Relaxed crystal structures

TmCo2Ga3 (Cmcm), relaxed in r2SCAN:
{"group": "Cmcm", "cell": {"a": 8.984, "b": 7.701, "c": 5.287}, "sites": [["Tm", "4c", 0, 0.14, 0.25], ["Co", "8e", 0.2775, 0, 0], ["Ga", "4c", 0, 0.5208, 0.25], ["Ga", "8g", 0.1759, 0.7781, 0.25]]}

TmCo2Ga3 (P6/mmm), relaxed in r2SCAN:
{"group": "P6/mmm", "cell": {"a": 8.896, "c": 3.974}, "sites": [["Tm", "1a", 0, 0, 0], ["Tm", "2d", "1/3", "2/3", 0.5], ["Co", "6l", 0.1818, 0.3636, 0], ["Ga", "3f", 0.5, 0, 0], ["Ga", "6k", 0.2922, 0, 0.5]]}
